Relaxed structures from a DFT study of the aqueous cleavage of the Si-Si bond of Si(SiH3)(OH)F-SiH3 (a cluster model of silicon) by HF; 3 further explicit waters

They can include metastable forms and fragments. Learned potentials proposed many of the starting structures.

The reactants' complex (2 F, 14 H, 4 O and 3 Si atoms, singlet), relaxed in B3LYP-D4 in a continuum of water:
23
pbc="F F F"
O 1.125 -0.515 0.925
Si 0.644 -1.555 -0.254
F 1.852 -2.647 -0.474
Si 0.358 -0.472 -2.33
Si -1.224 -2.742 0.55
F 0.299 3.155 -0.573
O -0.799 0.78 2.449
O -1.659 2.04 0.264
O 2.429 1.655 0.226
H 1.671 0.292 0.666
H 0.111 -1.483 -3.39
H -0.817 0.434 -2.248
H 1.564 0.321 -2.684
H -1.568 -3.841 -0.388
H -0.938 -3.313 1.893
H -2.379 -1.813 0.652
H -0.545 2.669 -0.227
H -1.413 0.136 2.834
H -0.089 0.243 2.03
H -1.406 1.54 1.095
H -1.95 1.366 -0.372
H 3.017 1.507 -0.53
H 1.716 2.241 -0.113

The products' complex (2 F, 14 H, 4 O and 3 Si atoms, singlet), relaxed in B3LYP-D4 in a continuum of water:
23
pbc="F F F"
O -0.758 0.643 0.159
Si -1.944 0.2 1.147
F -1.537 0.532 2.678
Si -2.532 -2.041 0.874
Si 1.833 -1.377 0.944
F -3.236 1.151 0.924
O 1.958 1.919 -2.148
O 0.804 2.679 0.186
O 0.074 -0.081 -2.398
H 0.985 -1.116 2.132
H -1.449 -2.892 1.422
H -2.705 -2.305 -0.575
H -3.802 -2.303 1.595
H 2.942 -2.284 1.334
H 1.025 -2.027 -0.115
H 2.399 -0.104 0.439
H -0.299 0.056 -1.499
H 1.848 2.548 -2.878
H 1.302 2.49 -0.654
H -0.165 1.472 0.243
H 1.462 2.62 0.896
H 0.472 -0.965 -2.368
H 1.322 1.185 -2.339

An intermediate (2 F, 14 H, 4 O and 3 Si atoms, singlet), relaxed in B3LYP-D4 in a continuum of water:
23
pbc="F F F"
O 1.128 0.698 -0.953
Si 0.372 -0.835 -1.118
F 1.932 -1.618 -1.164
Si -0.233 -1.552 -3.278
Si -0.291 -1.908 0.872
F -1.211 0.037 -1.078
O 0.397 2.354 0.859
O -2.108 1.917 0.58
O 1.181 1.389 3.126
H 2.096 0.64 -0.983
H -1.464 -2.393 -3.223
H -0.556 -0.385 -4.15
H 0.808 -2.353 -3.984
H -1.567 -2.657 0.68
H 0.704 -2.873 1.419
H -0.552 -0.899 1.942
H 0.727 1.714 0.124
H 0.724 1.98 1.751
H -0.628 2.257 0.843
H -2.531 1.532 1.364
H -1.934 1.159 -0.027
H 2.147 1.322 3.198
H 0.86 0.474 3.199

An intermediate (2 F, 14 H, 4 O and 3 Si atoms, singlet), relaxed in B3LYP-D4 in a continuum of water:
23
pbc="F F F"
O -0.15 0.696 1.224
Si -1.705 0.245 1.153
F -2.445 0.883 2.442
Si -2.1 -2.053 1.014
Si 2.032 -1.599 0.737
F -2.415 1.028 -0.072
O 0.443 2.112 -2.256
O 0.669 3.016 0.058
O 0.217 -0.374 -1.909
H 0.571 -0.019 0.966
H -1.494 -2.707 2.197
H -1.491 -2.575 -0.232
H -3.566 -2.286 1.001
H 1.732 -2.656 1.784
H 2.457 -2.512 -0.4
H 3.404 -1.159 1.213
H 0.721 -0.648 -1.1
H -0.386 2.448 -2.642
H 0.553 2.536 -1.289
H 0.426 2.223 0.599
H 1.589 3.226 0.288
H 0.588 -0.901 -2.635
H 0.349 1.076 -2.14

An intermediate (2 F, 14 H, 4 O and 3 Si atoms, singlet), relaxed in B3LYP-D4 in a continuum of water:
23
pbc="F F F"
O -0.052 -0.934 -0.498
Si -0.576 0.965 -0.178
F -1.026 2.582 0.194
Si 1.414 1.683 -1.204
Si -2.623 0.571 -1.268
F -0.495 0.589 1.443
O 2.29 -1.555 0.538
O 2.104 0.263 2.578
O -1.823 -2.683 0.442
H -0.706 -1.611 -0.156
H 2.253 2.399 -0.203
H 2.231 0.598 -1.808
H 1.069 2.654 -2.277
H -3.735 0.666 -0.28
H -2.718 -0.744 -1.952
H -2.833 1.639 -2.283
H -2.529 -2.877 -0.196
H 3.03 -1.357 -0.056
H 0.851 -1.203 -0.137
H 2.614 1.077 2.442
H 2.361 -0.9 1.277
H 1.185 0.508 2.363
H -2.285 -2.33 1.219
